Relaxed structures from a DFT study of [AlMe2(OiPr)]2 adsorbed on α-cristobalite SiO2(101) with 4.9 single silanols per nm²

They can include metastable forms and reference structures, such as a clean host or a free molecule. Learned potentials proposed many of the starting structures, and made any amorphous part.

A slab (Al2C10H42O66Si32), relaxed in r2SCAN+rVV10 with the first 40 atoms held:
152
Lattice="12.8567 0 0 -2.0524 12.6918 0 0 0 32" pbc="T T F"
H 7.08 2.814 5
H 3.353 5.987 5
H -0.375 9.16 5
H 8.755 12.333 5
H 1.73 0.184 5.474
H 10.859 3.357 5.474
H 7.132 6.53 5.474
H 3.405 9.703 5.474
O 5.86 1.102 6.332
O 2.133 4.275 6.332
O 11.262 7.448 6.332
O 7.535 10.621 6.332
Si 6.589 2.542 6.355
Si 2.862 5.715 6.355
Si -0.866 8.888 6.355
Si 8.264 12.061 6.355
Si 2.254 0.294 6.843
O 9.267 0.518 6.773
Si 11.383 3.467 6.843
O 5.539 3.691 6.773
Si 7.656 6.64 6.843
O 1.812 6.864 6.773
Si 3.929 9.813 6.843
O 10.941 10.037 6.773
O 0 2.816 6.898
O 9.129 5.989 6.898
O 5.402 9.162 6.898
O 1.675 12.335 6.898
Si 5.232 0.017 7.345
O 2.383 1.84 7.29
Si 1.505 3.19 7.345
O 11.512 5.013 7.29
Si 10.634 6.363 7.345
O 7.785 8.186 7.29
Si 6.907 9.536 7.345
O 4.058 11.358 7.29
O 7.806 2.577 7.414
O 4.078 5.75 7.414
O 0.351 8.923 7.414
O 9.48 12.096 7.414
Si 1.645 8.063 7.847
Si 9.106 1.719 7.854
O 10.408 2.675 7.865
Si 5.378 4.894 7.856
O 6.682 5.847 7.864
O 2.952 9.014 7.866
Si 10.781 11.238 7.851
O -0.775 12.195 7.863
O 5.242 0.636 8.84
O 1.533 3.841 8.816
O 10.648 7.011 8.822
O 6.957 10.154 8.831
O 1.394 7.472 9.326
O 10.598 10.661 9.347
O 8.922 1.156 9.361
O 5.193 4.351 9.369
O 0.095 2.144 10.21
Si 0.862 3.57 10.25
O 9.219 5.334 10.238
Si 4.604 0.383 10.301
Si 9.991 6.761 10.27
O 5.457 8.518 10.252
Si 6.29 9.908 10.274
O 1.768 11.658 10.285
O -0.173 4.758 10.593
O 8.964 7.95 10.631
O 5.288 11.141 10.572
O 3.608 1.599 10.671
Si 1.923 7.643 10.843
Si 9.41 1.366 10.892
Si 5.663 4.554 10.908
Si 11.086 10.861 10.879
O 3.393 6.997 10.973
O 10.884 0.764 11.132
O 7.135 3.936 11.143
O -0.307 10.226 11.111
O 2.075 9.204 11.235
O 9.506 2.927 11.289
O 5.769 6.11 11.335
O -1.646 12.428 11.255
O 5.778 0.361 11.419
Si 12.439 1.116 11.361
O 2.024 3.591 11.369
Si 8.681 4.313 11.378
O 11.163 6.764 11.384
Si 4.892 7.466 11.355
O 7.428 9.898 11.418
Si 1.239 10.581 11.384
Si -0.386 5.885 11.739
Si 5.078 12.227 11.749
Si 3.348 2.76 11.776
O 0.899 6.863 11.826
Si 8.781 9.08 11.79
O 10.03 10.098 11.823
O 8.363 0.579 11.851
O 4.625 3.749 11.852
O -0.173 1.822 12.815
O 8.876 5.001 12.844
O 5.001 8.121 12.836
H 4.886 9.076 12.921
O 1.432 11.182 12.881
H 9.793 5.16 13.109
O 4.855 11.363 13.112
H 0.733 1.766 13.155
O 2.957 2.137 13.222
O -0.736 5.156 13.155
H 2.343 11.279 13.181
H -0.413 4.254 13.268
H 8.212 7.557 13.309
O 8.673 8.399 13.254
H 7.923 11.94 13.323
H 3.646 1.687 13.732
H 5.868 1.473 13.883
H 5.235 11.599 13.978
H 9.366 12.5 14.15
H 8.641 2.63 14.152
C 8.46 11.899 14.272
H 8.797 10.865 14.405
H 4.787 0.34 14.72
C 5.483 1.175 14.862
H 10.952 2.117 14.852
H 6.213 9.302 14.88
H 10.646 3.842 15.05
H 3.713 9.993 15.078
C 8.881 2.63 15.221
H 4.913 2.016 15.274
C 10.366 2.851 15.41
H 8.27 4.665 15.524
O 8.527 1.322 15.733
H 6.978 3.5 15.777
O 5.662 11.75 15.8
Al 7.432 12.434 15.834
C 8.046 3.677 15.928
C 6.26 9.412 15.965
C 3.861 10.164 16.147
Al 6.867 0.684 16.172
H 7.292 9.635 16.24
H 5.994 8.453 16.413
C 5.31 10.488 16.446
H 10.624 2.789 16.47
H 3.196 10.967 16.471
H 3.567 9.256 16.675
H 8.258 3.673 16.999
H 5.437 10.644 17.523
C 8.198 12.213 17.619
H 11.107 0.191 17.75
H 8.579 11.203 17.798
C 6.403 0.811 18.062
H 5.523 0.212 18.318
H 6.155 1.842 18.336
H 7.499 12.443 18.429
H 7.21 0.495 18.729

A slab (Al2C10H42O66Si32), relaxed in r2SCAN+rVV10 with the first 40 atoms held:
152
Lattice="12.8567 0 0 -2.0524 12.6918 0 0 0 32" pbc="T T F"
H 7.08 2.814 5
H 3.353 5.987 5
H -0.375 9.16 5
H 8.755 12.333 5
H 1.73 0.184 5.474
H 10.859 3.357 5.474
H 7.132 6.53 5.474
H 3.405 9.703 5.474
O 5.86 1.102 6.332
O 2.133 4.275 6.332
O 11.262 7.448 6.332
O 7.535 10.621 6.332
Si 6.589 2.542 6.355
Si 2.862 5.715 6.355
Si -0.866 8.888 6.355
Si 8.264 12.061 6.355
Si 2.254 0.294 6.843
O 9.267 0.518 6.773
Si 11.383 3.467 6.843
O 5.539 3.691 6.773
Si 7.656 6.64 6.843
O 1.812 6.864 6.773
Si 3.929 9.813 6.843
O 10.941 10.037 6.773
O 0 2.816 6.898
O 9.129 5.989 6.898
O 5.402 9.162 6.898
O 1.675 12.335 6.898
Si 5.232 0.017 7.345
O 2.383 1.84 7.29
Si 1.505 3.19 7.345
O 11.512 5.013 7.29
Si 10.634 6.363 7.345
O 7.785 8.186 7.29
Si 6.907 9.536 7.345
O 4.058 11.358 7.29
O 7.806 2.577 7.414
O 4.078 5.75 7.414
O 0.351 8.923 7.414
O 9.48 12.096 7.414
Si 9.106 1.718 7.85
O 10.406 2.676 7.863
Si 5.377 4.89 7.851
O 6.678 5.847 7.864
Si 1.652 8.064 7.855
O 2.952 9.022 7.863
Si 10.781 11.24 7.852
O -0.774 12.196 7.863
O 5.251 0.675 8.814
O 1.529 3.852 8.815
O 10.637 6.994 8.83
O 6.899 10.177 8.828
O 8.937 1.116 9.34
O 5.18 4.287 9.336
O 1.47 7.494 9.356
O 10.604 10.684 9.36
Si 4.57 0.441 10.25
O 0.03 2.224 10.211
Si 0.835 3.631 10.246
O 1.746 11.71 10.238
O 9.131 5.431 10.318
Si 9.964 6.818 10.285
O 5.448 8.563 10.306
Si 6.244 9.973 10.288
O 3.541 1.646 10.568
O -0.174 4.844 10.576
O 9.002 8.079 10.581
O 5.252 11.204 10.628
Si 9.398 1.388 10.869
Si 5.651 4.519 10.868
Si 1.937 7.711 10.895
Si 11.079 10.937 10.888
O 7.112 3.892 11.132
O 10.863 0.78 11.18
O 9.524 2.967 11.155
O 5.779 6.092 11.191
O 3.403 7.1 11.162
O -0.316 10.322 11.165
O -1.65 12.51 11.235
O 2.046 9.281 11.255
O 5.726 0.486 11.375
Si 12.409 1.183 11.361
O 1.985 3.626 11.385
Si 8.649 4.307 11.387
O 11.139 6.822 11.398
Si 4.955 7.465 11.399
O 7.423 9.995 11.395
Si 1.241 10.669 11.382
Si 3.313 2.764 11.72
Si -0.402 5.952 11.743
O 8.335 0.646 11.838
O 4.582 3.758 11.823
O 0.879 6.93 11.837
Si 8.767 9.169 11.758
Si 5.006 12.345 11.758
O 10.009 10.206 11.859
O -0.177 1.875 12.82
O 1.504 11.358 12.84
O 8.84 4.84 12.906
O 5.196 8.035 12.9
H 0.757 1.886 13.081
O 2.953 2.021 13.13
O -0.738 5.195 13.148
O 8.491 8.384 13.141
H -0.418 4.29 13.242
H 9.751 5 13.182
H 6.117 8.092 13.183
H 2.417 11.31 13.162
O 4.63 11.702 13.198
H 3.344 1.152 13.278
H -1.277 8.828 13.35
H 5.329 11.27 13.711
H 7.539 11.143 13.927
H 8.952 8.542 13.981
H 0.183 9.362 14.164
H 10.295 12.197 14.161
C -0.734 8.778 14.296
H -0.412 7.738 14.427
H 6.464 9.962 14.697
H 9.974 6.308 14.898
C 7.133 10.809 14.886
H -0.252 11.69 14.868
H 7.471 6.869 14.988
H 1.503 0.727 15.053
C 10.534 12.216 15.23
H 6.537 11.625 15.31
C -0.836 12.431 15.418
H 11.985 1.567 15.493
H 10.688 0.413 15.77
O 9.347 8.666 15.844
O 10.174 10.921 15.765
C 11.756 0.589 15.916
Al 11.117 9.332 15.868
C 9.951 6.336 15.988
C 7.543 7.059 16.061
Al 8.503 10.294 16.199
H 6.856 7.865 16.33
H 9.649 5.354 16.353
H 10.961 6.538 16.35
C 8.969 7.393 16.448
H -0.58 12.377 16.479
H 7.219 6.16 16.586
H 11.969 0.605 16.987
H 9.038 7.528 17.534
C -0.95 9.123 17.645
H -0.533 8.125 17.814
H -0.116 9.821 17.777
C 8.036 10.416 18.09
H 7.167 9.798 18.34
H 7.765 11.441 18.365
H 11.205 9.322 18.459
H 8.846 10.114 18.758

A slab (Al2C10H42O66Si32), relaxed in r2SCAN+rVV10 with the first 40 atoms held:
152
Lattice="12.8567 0 0 -2.0524 12.6918 0 0 0 32" pbc="T T F"
H 7.08 2.814 5
H 3.353 5.987 5
H -0.375 9.16 5
H 8.755 12.333 5
H 1.73 0.184 5.474
H 10.859 3.357 5.474
H 7.132 6.53 5.474
H 3.405 9.703 5.474
O 5.86 1.102 6.332
O 2.133 4.275 6.332
O 11.262 7.448 6.332
O 7.535 10.621 6.332
Si 6.589 2.542 6.355
Si 2.862 5.715 6.355
Si -0.866 8.888 6.355
Si 8.264 12.061 6.355
Si 2.254 0.294 6.843
O 9.267 0.518 6.773
Si 11.383 3.467 6.843
O 5.539 3.691 6.773
Si 7.656 6.64 6.843
O 1.812 6.864 6.773
Si 3.929 9.813 6.843
O 10.941 10.037 6.773
O 0 2.816 6.898
O 9.129 5.989 6.898
O 5.402 9.162 6.898
O 1.675 12.335 6.898
Si 5.232 0.017 7.345
O 2.383 1.84 7.29
Si 1.505 3.19 7.345
O 11.512 5.013 7.29
Si 10.634 6.363 7.345
O 7.785 8.186 7.29
Si 6.907 9.536 7.345
O 4.058 11.358 7.29
O 7.806 2.577 7.414
O 4.078 5.75 7.414
O 0.351 8.923 7.414
O 9.48 12.096 7.414
Si 1.647 8.063 7.848
Si 9.108 1.72 7.85
O 10.407 2.678 7.864
Si 5.379 4.892 7.851
O 6.679 5.849 7.863
O 2.952 9.016 7.865
Si 10.781 11.237 7.852
O -0.775 12.195 7.863
O 5.224 0.653 8.829
O 1.529 3.843 8.817
O 10.661 7.012 8.82
O 6.922 10.161 8.836
O 5.206 4.309 9.347
O 1.417 7.464 9.328
O 10.599 10.66 9.35
O 8.943 1.145 9.353
O 0.071 2.183 10.23
O 9.183 5.376 10.236
Si 4.574 0.439 10.291
Si 0.853 3.603 10.254
Si 9.984 6.785 10.259
O 5.451 8.555 10.304
Si 6.262 9.954 10.293
O 1.745 11.711 10.31
O 3.573 1.659 10.638
O -0.173 4.806 10.583
O 8.981 8.005 10.588
O 5.277 11.191 10.617
Si 1.929 7.673 10.849
Si 9.42 1.383 10.882
Si 5.681 4.55 10.877
Si 11.084 10.877 10.882
O 3.393 7.026 11.027
O -0.312 10.248 11.136
O 10.885 0.774 11.172
O 9.535 2.954 11.234
O 7.146 3.929 11.152
O 5.808 6.12 11.22
O 2.07 9.24 11.197
O -1.647 12.448 11.236
O 5.761 0.473 11.389
Si 12.443 1.136 11.373
O 2.005 3.626 11.385
Si 8.691 4.324 11.371
O 11.139 6.789 11.394
Si 4.909 7.455 11.37
O 7.425 9.963 11.423
Si 1.239 10.611 11.397
Si -0.394 5.925 11.735
O 8.363 0.618 11.839
Si 3.345 2.804 11.768
O 4.621 3.795 11.836
O 0.883 6.911 11.826
Si 8.761 9.108 11.757
O 10.015 10.128 11.837
Si 5.032 12.317 11.757
O -0.144 1.808 12.837
O 8.929 4.995 12.84
O 4.952 8.04 12.876
O 1.444 11.182 12.901
H 0.772 1.766 13.15
O 2.997 2.168 13.218
H 9.842 4.965 13.161
O -0.746 5.194 13.151
O 8.491 8.377 13.181
H 2.355 11.249 13.214
O 4.671 11.649 13.191
H -0.297 4.362 13.336
H 8.765 7.458 13.274
H 5.795 8.181 13.321
H 5.292 11.064 13.64
H 7.96 12.319 13.745
H 3.729 1.857 13.771
H 8.849 1.96 13.873
H 5.332 0.747 14.337
H 11.485 0.282 14.47
H 5.867 2.435 14.464
H 10.397 2.577 14.468
H 6.717 9.891 14.484
C 8.455 12.545 14.693
C 9.444 2.139 14.77
C 5.532 1.563 15.036
H 5.06 9.507 15
H 8.613 11.61 15.238
H 8.92 2.86 15.4
C 6.066 9.747 15.356
C 9.68 0.833 15.5
H 2.929 10.374 15.515
H 4.605 1.846 15.55
O 8.402 0.224 15.799
H 6.445 8.84 15.838
H 2.026 11.871 15.803
C 2.399 10.957 16.269
Al 6.84 1.012 16.398
H 10.177 1.03 16.459
H 1.542 10.374 16.607
Al 6.148 11.267 16.603
O 4.487 11.97 16.966
C 3.309 11.287 17.437
H 7.536 3.224 17.54
C 7.196 2.24 17.878
H 3.657 10.355 17.9
H 8.305 10.84 17.945
H 4.321 0.381 18.044
C 7.273 11.108 18.192
H 6.296 2.421 18.474
C 2.627 12.139 18.487
H 7.957 1.859 18.567
H 7.311 12.032 18.776
H 6.912 10.323 18.866
H 1.767 11.614 18.904
H 3.315 12.383 19.297

A slab (Al2C10H42O66Si32), relaxed in r2SCAN+rVV10 with the first 40 atoms held:
152
Lattice="12.8567 0 0 -2.0524 12.6918 0 0 0 32" pbc="T T F"
H 7.08 2.814 5
H 3.353 5.987 5
H -0.375 9.16 5
H 8.755 12.333 5
H 1.73 0.184 5.474
H 10.859 3.357 5.474
H 7.132 6.53 5.474
H 3.405 9.703 5.474
O 5.86 1.102 6.332
O 2.133 4.275 6.332
O 11.262 7.448 6.332
O 7.535 10.621 6.332
Si 6.589 2.542 6.355
Si 2.862 5.715 6.355
Si -0.866 8.888 6.355
Si 8.264 12.061 6.355
Si 2.254 0.294 6.843
O 9.267 0.518 6.773
Si 11.383 3.467 6.843
O 5.539 3.691 6.773
Si 7.656 6.64 6.843
O 1.812 6.864 6.773
Si 3.929 9.813 6.843
O 10.941 10.037 6.773
O 0 2.816 6.898
O 9.129 5.989 6.898
O 5.402 9.162 6.898
O 1.675 12.335 6.898
Si 5.232 0.017 7.345
O 2.383 1.84 7.29
Si 1.505 3.19 7.345
O 11.512 5.013 7.29
Si 10.634 6.363 7.345
O 7.785 8.186 7.29
Si 6.907 9.536 7.345
O 4.058 11.358 7.29
O 7.806 2.577 7.414
O 4.078 5.75 7.414
O 0.351 8.923 7.414
O 9.48 12.096 7.414
Si 1.652 8.064 7.849
Si 9.107 1.718 7.855
O 10.407 2.676 7.864
Si 5.379 4.894 7.851
O 6.68 5.85 7.863
O 2.951 9.022 7.863
Si 10.779 11.236 7.85
O -0.776 12.193 7.864
O 5.234 0.648 8.83
O 1.497 3.832 8.827
O 10.653 7.022 8.813
O 6.932 10.2 8.814
O 1.483 7.462 9.34
O 10.582 10.634 9.336
O 8.926 1.148 9.357
O 5.201 4.34 9.36
O 9.202 5.365 10.236
Si 9.974 6.789 10.249
O 5.432 8.573 10.209
Si 6.237 9.98 10.245
Si 4.563 0.475 10.286
O 0.046 2.221 10.307
Si 0.843 3.631 10.287
O 1.677 11.781 10.321
O 3.601 1.737 10.583
O -0.149 4.862 10.627
O 8.944 7.994 10.568
O 5.229 11.192 10.577
Si 9.392 1.367 10.896
Si 5.678 4.594 10.887
Si 1.944 7.736 10.867
Si 11.054 10.867 10.868
O -0.342 10.24 11.132
O 10.858 0.757 11.163
O 7.139 3.978 11.162
O 5.807 6.167 11.233
O 3.409 7.128 11.178
O 2.071 9.315 11.152
O -1.675 12.44 11.189
O 9.501 2.937 11.255
O 5.739 0.48 11.397
Si 12.411 1.121 11.4
O 2.022 3.653 11.393
Si 8.696 4.326 11.381
O 11.129 6.834 11.376
Si 4.956 7.532 11.358
O 7.388 9.973 11.384
Si 1.195 10.654 11.388
Si 8.716 9.111 11.72
Si 5.001 12.3 11.743
O 8.335 0.586 11.838
Si 3.366 2.828 11.758
Si -0.394 6.002 11.758
O 0.882 6.996 11.837
O 9.985 10.106 11.823
O 4.608 3.865 11.859
O 8.957 5.016 12.839
O 5.225 8.223 12.818
O -0.204 1.689 12.901
O 1.387 11.183 12.908
O 3.093 2.045 13.143
H 6.159 8.232 13.082
O 8.357 8.367 13.13
O 4.664 11.543 13.149
H 0.719 1.752 13.18
H 9.869 4.965 13.164
O -0.766 5.358 13.199
H 4.983 10.638 13.241
H 2.298 11.336 13.187
H 8.747 7.498 13.275
H 6.175 2.484 13.352
H -0.06 4.942 13.715
H 2.168 4.832 13.908
H 3.542 2.223 13.985
H 7.639 3.033 14.15
H 4.97 5.893 14.174
C 6.726 2.446 14.294
H 7.053 1.409 14.432
H 1.087 3.667 14.694
H 4.53 0.016 14.864
C 1.76 4.514 14.872
H 7.258 5.36 14.938
H 2.034 0.598 15.01
H 6.971 7.092 15.109
C 5.184 5.904 15.248
H 1.168 5.34 15.283
C 6.668 6.108 15.472
H 4.597 7.951 15.516
H 3.281 6.808 15.745
O 3.948 2.364 15.843
O 4.803 4.609 15.767
Al 5.726 3.008 15.867
C 4.347 6.971 15.922
C 4.526 0.028 15.955
C 2.128 0.777 16.082
Al 3.123 4.002 16.194
H 5.544 0.211 16.303
H 2.164 11.736 16.311
C 3.565 1.091 16.445
H 1.455 1.587 16.373
H 6.898 6.055 16.539
H -0.247 12.567 16.605
H 4.531 6.974 16.999
H 3.657 1.217 17.53
C 6.51 2.78 17.645
H 6.915 1.776 17.807
H 7.352 3.468 17.782
C 2.654 4.147 18.082
H 1.773 3.549 18.338
H 2.403 5.18 18.347
H 5.81 2.983 18.46
H 3.457 3.836 18.756

A slab (H16O64Si32), relaxed in r2SCAN+rVV10 with the first 40 atoms held:
112
Lattice="12.8567 0 0 -2.0524 12.6918 0 0 0 25" pbc="T T F"
H 7.08 2.814 5
H 3.353 5.987 5
H -0.375 9.16 5
H 8.755 12.333 5
H 1.73 0.184 5.474
H 10.859 3.357 5.474
H 7.132 6.53 5.474
H 3.405 9.703 5.474
O 5.86 1.102 6.332
O 2.133 4.275 6.332
O 11.262 7.448 6.332
O 7.535 10.621 6.332
Si 6.589 2.542 6.355
Si 2.862 5.715 6.355
Si -0.866 8.888 6.355
Si 8.264 12.061 6.355
Si 2.254 0.294 6.843
O 9.267 0.518 6.773
Si 11.383 3.467 6.843
O 5.539 3.691 6.773
Si 7.656 6.64 6.843
O 1.812 6.864 6.773
Si 3.929 9.813 6.843
O 10.941 10.037 6.773
O 0 2.816 6.898
O 9.129 5.989 6.898
O 5.402 9.162 6.898
O 1.675 12.335 6.898
Si 5.232 0.017 7.345
O 2.383 1.84 7.29
Si 1.505 3.19 7.345
O 11.512 5.013 7.29
Si 10.634 6.363 7.345
O 7.785 8.186 7.29
Si 6.907 9.536 7.345
O 4.058 11.358 7.29
O 7.806 2.577 7.414
O 4.078 5.75 7.414
O 0.351 8.923 7.414
O 9.48 12.096 7.414
Si 10.78 11.239 7.849
Si 9.107 1.719 7.85
O 10.408 2.675 7.864
Si 5.376 4.892 7.856
O 6.679 5.846 7.864
Si 1.647 8.065 7.851
O 2.954 9.016 7.865
O -0.773 12.193 7.863
O 5.271 0.639 8.834
O 1.542 3.839 8.819
O 10.637 7.002 8.827
O 6.935 10.154 8.834
O 8.928 1.137 9.348
O 1.417 7.508 9.349
O 10.583 10.668 9.345
O 5.175 4.325 9.356
O 0.097 2.155 10.209
O 1.788 11.628 10.232
Si 4.612 0.36 10.275
Si 0.877 3.574 10.258
O 9.204 5.353 10.276
Si 9.994 6.767 10.287
O 5.484 8.496 10.28
Si 6.29 9.901 10.286
O 3.586 1.555 10.623
O -0.146 4.769 10.607
O 8.989 7.978 10.646
O 5.267 11.114 10.614
Si 9.427 1.363 10.872
Si 5.662 4.499 10.893
Si 1.933 7.662 10.875
Si 11.088 10.877 10.868
O 3.404 7.025 11.019
O 10.896 0.744 11.117
O 7.137 3.883 11.091
O -0.303 10.232 11.072
O 9.532 2.926 11.244
O -1.621 12.442 11.243
O 5.766 6.055 11.317
O 2.073 9.219 11.311
O 5.764 0.354 11.415
Si 12.444 1.121 11.355
O 2.042 3.571 11.38
Si 8.671 4.289 11.383
O 11.18 6.772 11.384
Si 4.927 7.43 11.374
O 7.44 9.923 11.418
Si 1.234 10.599 11.361
Si 5.079 12.25 11.748
O 8.38 0.577 11.831
Si 3.351 2.697 11.75
O 4.628 3.683 11.835
Si -0.377 5.89 11.757
O 0.906 6.874 11.842
Si 8.794 9.107 11.8
O 10.04 10.133 11.837
O -0.196 1.816 12.814
O 1.4 11.314 12.821
O 8.8 4.917 12.871
O 5.12 8.033 12.87
H 4.926 8.964 13.023
H 0.708 1.783 13.16
O 2.989 1.98 13.169
H 9.688 5.093 13.205
O -0.719 5.168 13.172
O 4.869 11.496 13.187
H 3.316 1.083 13.297
H -0.426 4.258 13.29
O 8.684 8.47 13.278
H 2.226 11.149 13.287
H 8.007 7.804 13.431
H 5.506 11.687 13.878
